Relaxed point defects in Li4Zn3S5 (R3m)

Each is one defect in a periodic cell, named by the atoms that it adds and removes. Nearby atoms may have rearranged, and its site needn't be the most stable one. Unless it was free, the lattice is the bulk crystal's, which may come from another functional.

P in place of one S atom (Li28PS34Zn21, charge +1), loosely relaxed in r2SCAN:
84
Lattice="-7.7258 -6.6907 0 1.9314 -10.0361 0 0 -2.2302 15.7773" pbc="T T T"
Li -3.773 -13.94 0.059
Li -6.205 -9.757 0.107
Li -0.374 -6.903 0.108
Li -1.556 -9.896 0.163
S -5.778 -12.232 1.819
S -1.93 -12.247 1.818
S -3.87 -8.907 1.842
S -0.033 -8.882 1.911
S -5.773 -5.55 1.92
S -1.942 -5.579 1.874
S 0.009 -2.182 1.892
Zn -5.786 -14.462 2.612
Zn -3.846 -11.127 2.596
Zn -0.021 -11.137 2.626
Zn -5.778 -7.79 2.648
Zn -3.843 -4.428 2.648
Zn -0.023 -4.448 2.59
Zn -1.99 -7.776 2.678
S -5.774 -14.449 5.019
S -3.861 -11.136 5.001
S 0.024 -11.111 4.998
S -5.79 -7.768 5.018
S -1.931 -7.768 5.036
S -3.861 -4.42 5.036
S 0.007 -4.442 4.985
Zn -1.929 -10.011 5.738
Zn -5.778 -16.666 5.778
Zn -3.849 -13.344 5.791
Zn -5.798 -10.008 5.756
Zn -3.869 -6.655 5.791
Zn 0.013 -6.661 5.785
Zn -1.918 -3.309 5.758
Li 0.04 -11.101 7.491
Li -5.804 -7.783 7.533
Li -1.931 -7.77 7.549
Li -0.008 -4.435 7.518
Li -5.78 -14.444 7.586
Li -3.874 -11.122 7.574
Li -3.844 -4.441 7.608
S -5.792 -16.667 8.148
S -5.815 -10.002 8.101
S -1.919 -10.008 8.077
S -3.859 -6.688 8.13
S -1.901 -3.291 8.099
S -3.848 -13.347 8.217
S 0.003 -6.662 8.151
Li -1.75 -12.123 9.284
Li -3.822 -15.776 9.421
Li -5.947 -12.102 9.419
Li -3.884 -8.946 9.416
Li -0.134 -8.933 9.382
Li -1.917 -5.522 9.449
Li 0 -2.164 9.435
Zn -3.667 -13.3 11.02
S -1.731 -14.557 11.132
S -3.775 -11.003 11.126
S 0.107 -11.101 11.302
S -5.77 -7.826 11.288
S -1.788 -7.804 11.33
S 0.038 -4.503 11.311
P -5.459 -14.349 11.928
Zn 0.061 -13.344 12.067
Zn -5.792 -10.064 12.063
Zn -1.857 -10.03 12.078
Zn -3.806 -6.754 12.052
Zn -5.708 -16.642 12.262
Zn 0.138 -6.729 12.285
Li -2.101 -14.513 13.644
Li -3.931 -11.389 13.648
S -4.343 -13.716 13.69
Li -0.002 -11.185 13.798
Li -5.802 -7.888 13.783
Li -1.94 -7.889 13.848
Li -0.067 -4.498 13.809
S -0.112 -13.428 14.402
S -2.026 -10.189 14.41
S -5.792 -10.118 14.402
S -3.881 -6.737 14.385
S -5.817 -16.881 14.596
S -0.116 -6.704 14.617
Li -5.923 -14.61 15.106
Li -3.895 -9.077 15.657
Li -2.082 -5.594 15.658
Li -0.033 -2.345 15.693

P in place of one S atom (Li28PS34Zn21, charge +3), loosely relaxed in r2SCAN:
84
Lattice="-7.7258 -6.6907 0 1.9314 -10.0361 0 0 -2.2302 15.7773" pbc="T T T"
Li -0.494 -6.795 0.08
Li -0.185 -0.379 0.129
Li -3.631 -13.767 0.219
Li -1.618 -9.889 0.158
Li -6.298 -9.589 0.249
S -1.958 -12.244 1.774
S -3.878 -8.905 1.788
S 0 -8.869 1.823
S -5.761 -12.191 1.882
S -1.959 -5.564 1.864
S -5.803 -5.531 1.864
S -0.003 -2.139 1.982
Zn -5.793 -14.423 2.581
Zn -3.834 -11.086 2.629
Zn -0.078 -11.112 2.602
Zn -5.734 -7.76 2.637
Zn -1.99 -7.766 2.626
Zn -3.859 -4.433 2.646
Zn -0.051 -4.445 2.591
S -5.744 -14.418 4.989
S -3.807 -11.098 4.988
S 0.023 -11.082 4.982
S -1.9 -7.753 4.974
S -5.726 -7.745 5.007
S -3.818 -4.372 4.995
S 0.05 -4.423 4.957
Zn -5.747 -16.659 5.175
Zn -5.753 -10.003 5.716
Zn -3.8 -6.594 5.748
Zn 0.019 -6.642 5.746
Zn -1.854 -3.288 5.723
Zn -3.798 -13.308 5.782
Zn -1.908 -9.954 5.759
Li 0.051 -4.416 7.439
Li -3.804 -11.069 7.544
Li -1.886 -7.731 7.483
Li -3.761 -4.363 7.518
Li -5.735 -14.495 7.577
Li 0.2 -10.969 7.567
Li -5.846 -7.659 7.577
S -5.765 -9.948 8.041
S -3.8 -13.303 8.147
S -1.863 -9.954 8.081
S -3.795 -6.628 8.069
S 0.059 -6.626 8.097
S -1.826 -3.238 8.057
S -5.721 -16.554 8.642
Li -3.552 -15.485 9.251
Li -5.797 -12.073 9.251
Li -1.688 -12.087 9.257
Li -3.875 -8.851 9.344
Li -1.828 -5.491 9.343
Li 0.076 -2.36 9.33
Li -0.207 -8.745 9.373
Zn -5.634 -16.807 10.973
S -1.751 -14.695 11.116
S -3.846 -11.095 11.137
S -5.648 -8.047 11.216
S 0.01 -11.298 11.259
S -1.794 -7.886 11.375
S 0.078 -4.761 11.376
Zn -3.317 -13.183 11.586
Zn -5.86 -10.175 12.121
Zn -1.912 -10.089 12.078
Zn -3.819 -6.865 12.076
Zn -1.815 -3.463 12.062
Zn 0.059 -6.919 12.497
P -5.807 -15.149 12.664
S -4.343 -13.84 13.55
Li -2.03 -14.636 13.699
Li -0.041 -11.201 13.703
Li -6.023 -7.79 13.685
Li -4.071 -11.33 13.797
Li -0.117 -4.557 13.849
Li -2.023 -7.918 13.926
S -6.013 -16.449 14.324
S -0.138 -13.431 14.398
S -2.096 -10.228 14.402
S -3.988 -6.793 14.395
S -5.934 -10.046 14.451
S -0.208 -6.666 14.788
Li -5.932 -14.352 15.339
Li -4.016 -9.026 15.668
Li -2.194 -5.599 15.752

P in place of one S atom (Li28PS34Zn21, atomic moments summing to 0.5 μB), relaxed in r2SCAN:
84
Lattice="-7.7258 -6.6907 0 1.9314 -10.0361 0 0 -2.2302 15.7773" pbc="T T T"
S -5.806 -12.262 1.846
S -1.942 -12.262 1.858
S -3.87 -8.919 1.862
S -0.008 -8.913 1.86
S -5.802 -5.571 1.864
S -1.94 -5.575 1.856
S -0.01 -2.226 1.859
Zn -5.805 -14.487 2.609
Zn -3.879 -11.149 2.605
Zn -0.011 -11.141 2.607
Zn -5.805 -7.803 2.61
Zn -1.941 -7.798 2.611
Zn -3.87 -4.455 2.612
Zn -0.016 -4.458 2.603
S -5.808 -14.499 5.018
S -3.874 -11.159 5.014
S -0.002 -11.151 5.014
S -5.808 -7.806 5.014
S -1.939 -7.805 5.015
S -3.882 -4.46 5.016
S -0.006 -4.468 5.012
Zn -5.805 -16.721 5.79
Zn -3.884 -13.383 5.79
Zn -5.806 -10.035 5.774
Zn -1.941 -10.037 5.77
Zn -3.879 -6.692 5.775
Zn -0.011 -6.693 5.788
Zn -1.941 -3.35 5.773
Li -5.806 -14.496 7.589
Li -3.879 -11.155 7.565
Li -0.008 -11.153 7.56
Li -5.807 -7.803 7.562
Li -1.941 -7.809 7.562
Li -3.875 -4.461 7.562
Li -0.012 -4.464 7.562
S -5.809 -10.031 8.126
S -1.947 -10.041 8.123
S -3.869 -6.693 8.127
S -1.943 -3.346 8.126
S -5.807 -16.722 8.156
S -3.877 -13.383 8.155
S -0.01 -6.693 8.153
Li -3.813 -15.65 9.446
Li -1.931 -12.259 9.441
Li -0.08 -8.957 9.449
Li -3.878 -8.923 9.449
Li -1.957 -5.568 9.44
Li -0.016 -2.247 9.445
Li -5.813 -12.2 9.456
P -5.788 -14.507 11.331
S -1.9 -14.519 11.281
S -0.026 -11.182 11.282
S -3.846 -11.131 11.281
S -5.788 -7.845 11.283
S -1.962 -7.806 11.28
S -0.007 -4.439 11.281
Zn -5.806 -16.728 12.06
Zn -3.862 -13.386 12.052
Zn -0.005 -13.387 12.119
Zn -5.794 -10.053 12.114
Zn -1.928 -10.024 12.113
Zn -3.883 -6.704 12.113
Zn 0.001 -6.697 12.059
Li -1.929 -14.512 13.81
Li -3.856 -11.157 13.809
Li -0.008 -11.167 13.811
Li -5.799 -7.825 13.81
Li -1.94 -7.809 13.813
Li -0.004 -4.463 13.813
Li -5.798 -14.509 13.989
S -5.799 -16.748 14.42
S -3.856 -13.387 14.414
S -5.792 -10.049 14.447
S -1.932 -10.04 14.447
S -3.872 -6.702 14.446
S -0.011 -6.692 14.42
S -0.005 -13.391 14.453
Li -3.839 -15.644 15.726
Li -1.919 -12.268 15.724
Li -5.792 -12.245 15.724
Li -0.029 -8.95 15.725
Li -3.865 -8.934 15.717
Li -1.952 -5.579 15.727
Li 0 -2.261 15.723

P in place of one S atom (Li28PS34Zn21, charge +2, atomic moments summing to 0.6 μB), loosely relaxed in r2SCAN:
84
Lattice="-7.7258 -6.6907 0 1.9314 -10.0361 0 0 -2.2302 15.7773" pbc="T T T"
Li -3.76 -13.91 0.115
Li -0.439 -6.906 0.141
Li -1.612 -9.924 0.188
Li -6.166 -9.741 0.158
S -1.939 -12.255 1.809
S -5.784 -12.239 1.845
S -3.878 -8.92 1.832
S -0.038 -8.888 1.897
S -5.784 -5.56 1.91
S -1.952 -5.582 1.87
S 0 -2.185 1.882
Zn -5.802 -14.478 2.614
Zn -3.848 -11.133 2.607
Zn -0.029 -11.139 2.619
Zn -5.787 -7.796 2.648
Zn -3.855 -4.439 2.649
Zn -0.036 -4.447 2.595
Zn -1.995 -7.783 2.675
S -5.774 -14.452 5.024
S -3.849 -11.138 5.014
S 0.034 -11.113 4.987
S -5.776 -7.775 5.01
S -1.917 -7.775 5.026
S -3.849 -4.421 5.043
S 0.009 -4.444 4.982
Zn -3.844 -13.354 5.705
Zn -5.798 -10.012 5.743
Zn -1.907 -10.012 5.733
Zn -5.765 -16.677 5.765
Zn -3.852 -6.664 5.778
Zn 0.015 -6.655 5.782
Zn -1.903 -3.301 5.755
Li 0.053 -11.1 7.462
Li -5.785 -7.787 7.493
Li -1.912 -7.773 7.529
Li -0.005 -4.431 7.49
Li -5.774 -14.443 7.577
Li -3.861 -11.135 7.569
Li -3.831 -4.439 7.608
S -5.778 -16.669 8.139
S -5.805 -9.994 8.091
S -1.906 -10.011 8.074
S -3.839 -6.698 8.12
S -1.886 -3.288 8.101
S 0.011 -6.659 8.151
S -3.845 -13.358 8.28
Li -3.784 -15.863 9.349
Li -1.665 -12.086 9.293
Li -0.114 -8.932 9.33
Li -5.999 -12.036 9.364
Li -3.846 -8.972 9.373
Li -1.923 -5.519 9.438
Li 0.019 -2.139 9.368
Zn -3.695 -13.308 10.732
S -1.737 -14.53 11.138
S -3.789 -11.002 11.133
S 0.113 -11.097 11.305
S -5.818 -7.758 11.301
S -1.798 -7.813 11.345
S 0.082 -4.569 11.331
P -5.357 -14.263 12.038
Zn -5.788 -10.049 12.066
Zn -1.865 -10.037 12.091
Zn -3.818 -6.717 12.056
Zn -1.848 -3.328 12.072
Zn -5.762 -16.71 12.308
Zn 0.054 -6.763 12.343
Li -2.064 -14.465 13.612
Li -3.907 -11.362 13.618
S -4.359 -13.714 13.756
Li -0.027 -11.186 13.836
Li -5.802 -7.881 13.82
Li -0.055 -4.508 13.842
Li -1.989 -7.891 13.879
S -0.095 -13.424 14.4
S -2.043 -10.187 14.418
S -5.785 -10.122 14.398
S -3.906 -6.685 14.38
S -5.831 -16.855 14.601
S -0.124 -6.726 14.634
Li -5.956 -14.619 15.195
Li -3.918 -9.093 15.71
Li -2.111 -5.576 15.692
Li -0.056 -2.361 15.726
